Relaxed crystal structures

Ti2VO4 (P1), relaxed in r2SCAN+U:
{"group": "P1", "cell": {"a": 5.181, "b": 5.224, "c": 9.702, "alpha": 79, "beta": 84.74, "gamma": 60.27}, "sites": [["Ti", "1a", 0, 0, 0], ["Ti", "1a", 0.0063, 0.0874, 0.7182], ["Ti", "1a", 0.3367, 0.3586, 0.9461], ["Ti", "1a", 0.3442, 0.2433, 0.2289], ["Ti", "1a", 0.672, 0.6044, 0.2009], ["Ti", "1a", 0.6844, 0.7443, 0.7453], ["V", "1a", 0.0296, 0.5067, 0.473], ["V", "1a", 0.3443, 0.8151, 0.4746], ["V", "1a", 0.6811, 0.1597, 0.4717], ["O", "1a", 0.0128, 0.2295, 0.3462], ["O", "1a", 0.0127, 0.6073, 0.097], ["O", "1a", 0.313, 0.7357, 0.8535], ["O", "1a", 0.3306, 0.9937, 0.0879], ["O", "1a", 0.3625, 0.0857, 0.604], ["O", "1a", 0.3763, 0.5305, 0.3377], ["O", "1a", 0.6402, 0.3003, 0.096], ["O", "1a", 0.6703, 0.8646, 0.3472], ["O", "1a", 0.6952, 0.0432, 0.8554], ["O", "1a", 0.702, 0.454, 0.6], ["O", "1a", 0.9925, 0.3689, 0.8482], ["O", "1a", 0.9967, 0.7986, 0.6051]]}

Ti2O3 (C2), relaxed in r2SCAN+U:
{"group": "C2", "cell": {"a": 8.955, "b": 5.157, "c": 5.575, "beta": 122.85}, "sites": [["Ti", "4c", 0.1024, 0, 0.3032], ["Ti", "4c", 0.1058, 0.5087, 0.803], ["O", "2a", 0, 0.7066, 0], ["O", "2b", 0, 0.8031, 0.5], ["O", "4c", 0.1461, 0.3404, 0.4842], ["O", "4c", 0.157, 0.1489, 0.9998]]}

SrTi4V3O12 (C2/m), relaxed in r2SCAN+U:
{"group": "C2/m", "cell": {"a": 5.209, "b": 8.957, "c": 10.255, "beta": 99.46}, "sites": [["Sr", "2a", 0, 0, 0], ["V", "2d", 0.5, 0, 0.5], ["V", "4h", 0, 0.1523, 0.5], ["Ti", "8j", 0.0798, 0.333, 0.2475], ["O", "4i", 0.4278, 0, 0.157], ["O", "8j", 0.8586, 0.1906, 0.1561], ["O", "4i", 0.7659, 0, 0.3721], ["O", "8j", 0.3069, 0.181, 0.3793]]}

Ba2Ti5ReO14 (R-3m), relaxed in r2SCAN+U:
{"group": "R-3m", "cell": {"a": 5.743, "c": 27.041}, "sites": [["Re", "3a", 0, 0, 0], ["Ba", "6c", 0, 0, 0.288], ["Ti", "6c", 0, 0, 0.4122], ["Ti", "9d", 0.5, 0, 0.5], ["O", "18h", 0.1714, 0.8286, 0.0407], ["O", "18h", 0.5034, 0.4966, 0.1264], ["O", "6c", 0, 0, 0.1308]]}

NaBaTi5OsO14 (R3m), relaxed in r2SCAN+U:
{"group": "R3m", "cell": {"a": 5.697, "c": 26.497}, "sites": [["Os", "3a", 0, 0, 0.0029], ["Ba", "3a", 0, 0, 0.2896], ["Na", "3a", 0, 0, 0.7167], ["Ti", "3a", 0, 0, 0.4135], ["Ti", "3a", 0, 0, 0.5904], ["Ti", "9b", 0.4998, 0.5002, 0.4995], ["O", "9b", 0.1682, 0.8318, 0.0413], ["O", "9b", 0.8307, 0.1693, 0.9613], ["O", "9b", 0.503, 0.497, 0.1253], ["O", "9b", 0.4977, 0.5023, 0.8744], ["O", "3a", 0, 0, 0.1297], ["O", "3a", 0, 0, 0.87]]}

BaTi3O7 (R-3m), relaxed in r2SCAN+U:
{"group": "R-3m", "cell": {"a": 5.731, "c": 27.04}, "sites": [["Ti", "3a", 0, 0, 0], ["Ba", "6c", 0, 0, 0.2882], ["Ti", "6c", 0, 0, 0.4118], ["Ti", "9d", 0.5, 0, 0.5], ["O", "18h", 0.1712, 0.8288, 0.0406], ["O", "18h", 0.5031, 0.4969, 0.1263], ["O", "6c", 0, 0, 0.1307]]}

Sr6Ti9ReO26 (P-3m1), relaxed in r2SCAN+U:
{"group": "P-3m1", "cell": {"a": 5.631, "c": 17.866}, "sites": [["Re", "1a", 0, 0, 0], ["Sr", "2d", "2/3", "1/3", 0.0647], ["Sr", "2c", 0, 0, 0.1873], ["Sr", "2d", "1/3", "2/3", 0.3161], ["Ti", "2d", "1/3", "2/3", 0.1269], ["Ti", "2d", "2/3", "1/3", 0.2525], ["Ti", "2c", 0, 0, 0.3683], ["Ti", "3f", 0.5, 0, 0.5], ["O", "6i", 0.168, 0.832, 0.063], ["O", "6i", 0.5008, 0.4992, 0.1884], ["O", "6i", 0.839, 0.161, 0.3102], ["O", "6i", 0.1711, 0.8289, 0.4377], ["O", "2d", "2/3", "1/3", 0.4443]]}

Ti5ReO12 (P2/c), relaxed in r2SCAN+U:
{"group": "P2/n", "cell": {"a": 5.4, "b": 9.597, "c": 8.534, "beta": 108.36}, "sites": [["Re", "2f", 0.75, 0.8741, 0.25], ["Ti", "4g", 0.0813, 0.8722, 0.9169], ["Ti", "2e", 0.25, 0.3748, 0.25], ["Ti", "4g", 0.5868, 0.3776, 0.9173], ["O", "2f", 0.75, 0.0836, 0.25], ["O", "2f", 0.75, 0.6637, 0.25], ["O", "4g", 0.0813, 0.0844, 0.9197], ["O", "4g", 0.0839, 0.6657, 0.9168], ["O", "2e", 0.25, 0.5829, 0.25], ["O", "2e", 0.25, 0.1709, 0.25], ["O", "4g", 0.5835, 0.5822, 0.9162], ["O", "4g", 0.5881, 0.168, 0.9191]]}

Na2Ti4OsVO14 (R3m), relaxed in r2SCAN+U:
{"group": "R3m", "cell": {"a": 5.644, "c": 25.611}, "sites": [["Os", "3a", 0, 0, 0.0002], ["Na", "3a", 0, 0, 0.2859], ["Na", "3a", 0, 0, 0.7175], ["Ti", "3a", 0, 0, 0.4118], ["V", "3a", 0, 0, 0.5936], ["Ti", "9b", 0.5001, 0.4999, 0.5017], ["O", "9b", 0.1668, 0.8332, 0.0386], ["O", "9b", 0.8263, 0.1737, 0.9604], ["O", "9b", 0.5029, 0.4971, 0.125], ["O", "9b", 0.4989, 0.5011, 0.8774], ["O", "3a", 0, 0, 0.1299], ["O", "3a", 0, 0, 0.8735]]}

NaBaTi4VTcO14 (R3), relaxed in r2SCAN+U:
{"group": "R3", "cell": {"a": 5.694, "c": 26.633}, "sites": [["Na", "3a", 0, 0, 0], ["Ba", "3a", 0, 0, 0.429], ["Ti", "3a", 0, 0, 0.1262], ["Ti", "9b", 0.1129, 0.778, 0.5521], ["V", "3a", 0, 0, 0.3087], ["Tc", "3a", 0, 0, 0.7149], ["O", "3a", 0, 0, 0.5864], ["O", "3a", 0, 0, 0.8497], ["O", "9b", 0.0014, 0.4943, 0.8414], ["O", "9b", 0.0207, 0.5159, 0.0074], ["O", "9b", 0.1536, 0.3346, 0.9265], ["O", "9b", 0.1688, 0.3394, 0.7544]]}

Na2Sr2Ti9V2TcO28 (R-3), relaxed in r2SCAN+U:
{"group": "R-3", "cell": {"a": 5.665, "c": 52.367}, "sites": [["Tc", "3a", 0, 0, 0], ["Ti", "3b", 0, 0, 0.5], ["Na", "6c", 0, 0, 0.3579], ["V", "6c", 0, 0, 0.7019], ["Ti", "6c", 0, 0, 0.7942], ["Sr", "6c", 0, 0, 0.1434], ["Ti", "18f", 0.1122, 0.7795, 0.0812], ["O", "18f", 0.3508, 0.1859, 0.019], ["O", "18f", 0.489, 0.0036, 0.0598], ["O", "6c", 0, 0, 0.063], ["O", "6c", 0, 0, 0.4323], ["O", "18f", 0.3267, 0.151, 0.1032], ["O", "18f", 0.5202, 0.0101, 0.1466]]}

Na2Ti7V2TcO22 (R-3), relaxed in r2SCAN+U:
{"group": "R-3", "cell": {"a": 5.709, "c": 38.711}, "sites": [["Tc", "3a", 0, 0, 0], ["Ti", "3b", 0, 0, 0.5], ["Na", "6c", 0, 0, 0.6996], ["V", "6c", 0, 0, 0.3806], ["Ti", "18f", 0.8811, 0.2144, 0.1092], ["O", "18f", 0.6481, 0.8196, 0.0254], ["O", "18f", 0.5065, 0.9997, 0.0801], ["O", "6c", 0, 0, 0.085], ["O", "6c", 0, 0, 0.7999], ["O", "18f", 0.6602, 0.8409, 0.1373]]}

NaTi3RuV2O14 (Cm), relaxed in r2SCAN+U:
{"group": "Cm", "cell": {"a": 10.12, "b": 5.6, "c": 8.909, "beta": 105.76}, "sites": [["Na", "2a", 0, 0, 0], ["Ti", "2a", 0.2954, 0, 0.3602], ["Ti", "4b", 0.0471, 0.2416, 0.382], ["Ru", "2a", 0.3021, 0, 0.8767], ["V", "2a", 0.704, 0, 0.0901], ["V", "2a", 0.8455, 0, 0.6261], ["O", "2a", 0.1258, 0, 0.7851], ["O", "2a", 0.1717, 0, 0.4902], ["O", "2a", 0.4467, 0, 0.2669], ["O", "2a", 0.5416, 0, 0.9904], ["O", "2a", 0.6755, 0, 0.5168], ["O", "2a", 0.9583, 0, 0.2525], ["O", "4b", 0.1875, 0.2562, 0.2502], ["O", "4b", 0.2823, 0.262, 0.0111], ["O", "4b", 0.3515, 0.2651, 0.7514], ["O", "4b", 0.4175, 0.2606, 0.4959]]}

Na2Ti8RuVO22 (P1), relaxed in r2SCAN+U:
{"group": "P1", "cell": {"a": 5.714, "b": 5.74, "c": 13.394, "alpha": 78.13, "beta": 89.96, "gamma": 60.21}, "sites": [["Na", "1a", 0, 0, 0], ["Na", "1a", 0.4072, 0.176, 0.1935], ["Ti", "1a", 0.0934, 0.8054, 0.2526], ["Ti", "1a", 0.1381, 0.2552, 0.4307], ["Ti", "1a", 0.2055, 0.5969, 0.6021], ["Ti", "1a", 0.2508, 0.9563, 0.767], ["Ti", "1a", 0.5973, 0.7178, 0.4243], ["Ti", "1a", 0.6875, 0.1739, 0.4267], ["Ti", "1a", 0.7156, 0.0398, 0.7692], ["Ti", "1a", 0.7983, 0.4956, 0.7674], ["Ru", "1a", 0.6959, 0.6016, 0.0989], ["V", "1a", 0.3148, 0.3683, 0.9551], ["O", "1a", 0.0149, 0.9974, 0.5063], ["O", "1a", 0.0205, 0.483, 0.0142], ["O", "1a", 0.0983, 0.7871, 0.8495], ["O", "1a", 0.1216, 0.2673, 0.8502], ["O", "1a", 0.2768, 0.9435, 0.3375], ["O", "1a", 0.283, 0.4376, 0.3352], ["O", "1a", 0.3799, 0.7411, 0.1679], ["O", "1a", 0.3833, 0.2269, 0.6812], ["O", "1a", 0.3959, 0.7085, 0.6815], ["O", "1a", 0.4815, 0.498, 0.0142], ["O", "1a", 0.4942, 0.0263, 0.0148], ["O", "1a", 0.4951, 0.4907, 0.5054], ["O", "1a", 0.4991, 0.0041, 0.4964], ["O", "1a", 0.6088, 0.7857, 0.8373], ["O", "1a", 0.6167, 0.2841, 0.8505], ["O", "1a", 0.7782, 0.9376, 0.3378], ["O", "1a", 0.7868, 0.4292, 0.3534], ["O", "1a", 0.8717, 0.2425, 0.169], ["O", "1a", 0.8883, 0.7287, 0.1684], ["O", "1a", 0.8963, 0.2125, 0.6935], ["O", "1a", 0.9018, 0.7202, 0.6814], ["O", "1a", 0.9951, 0.5117, 0.5066]]}

Ba5Ti8ReO23 (P1), relaxed in r2SCAN+U:
{"group": "P1", "cell": {"a": 5.708, "b": 5.73, "c": 16.352, "alpha": 80.11, "beta": 89.98, "gamma": 60.17}, "sites": [["Ba", "1a", 0, 0, 0], ["Ba", "1a", 0.15, 0.6989, 0.4302], ["Ba", "1a", 0.3842, 0.2312, 0.1412], ["Ba", "1a", 0.6158, 0.7695, 0.8495], ["Ba", "1a", 0.7669, 0.4657, 0.281], ["Ti", "1a", 0.083, 0.8335, 0.2128], ["Ti", "1a", 0.3317, 0.2412, 0.6395], ["Ti", "1a", 0.4282, 0.6917, 0.6398], ["Ti", "1a", 0.4698, 0.0596, 0.3589], ["Ti", "1a", 0.6941, 0.6113, 0.0667], ["Ti", "1a", 0.8409, 0.3179, 0.4904], ["Ti", "1a", 0.8793, 0.7844, 0.6416], ["Ti", "1a", 0.932, 0.1396, 0.7905], ["Re", "1a", 0.3075, 0.3861, 0.9224], ["O", "1a", 0.0171, 0.461, 0.5703], ["O", "1a", 0.0331, 0.9489, 0.5695], ["O", "1a", 0.1117, 0.7762, 0.8548], ["O", "1a", 0.1153, 0.2602, 0.8548], ["O", "1a", 0.1301, 0.2226, 0.4261], ["O", "1a", 0.2334, 0.5344, 0.699], ["O", "1a", 0.2389, 0.0184, 0.7105], ["O", "1a", 0.2534, 0.4939, 0.2824], ["O", "1a", 0.2632, 0.9829, 0.2859], ["O", "1a", 0.3729, 0.7475, 0.1408], ["O", "1a", 0.4969, 0.0074, 0.9954], ["O", "1a", 0.4974, 0.5079, 0.9958], ["O", "1a", 0.5208, 0.4448, 0.5706], ["O", "1a", 0.5283, 0.9443, 0.5817], ["O", "1a", 0.6271, 0.2633, 0.8547], ["O", "1a", 0.6431, 0.7097, 0.4247], ["O", "1a", 0.6501, 0.2193, 0.4262], ["O", "1a", 0.7291, 0.0326, 0.7107], ["O", "1a", 0.7438, 0.532, 0.7102], ["O", "1a", 0.7534, 0.9817, 0.286], ["O", "1a", 0.8702, 0.2587, 0.1377], ["O", "1a", 0.8802, 0.7468, 0.1409], ["O", "1a", 0.9946, 0.5072, 0.9957]]}
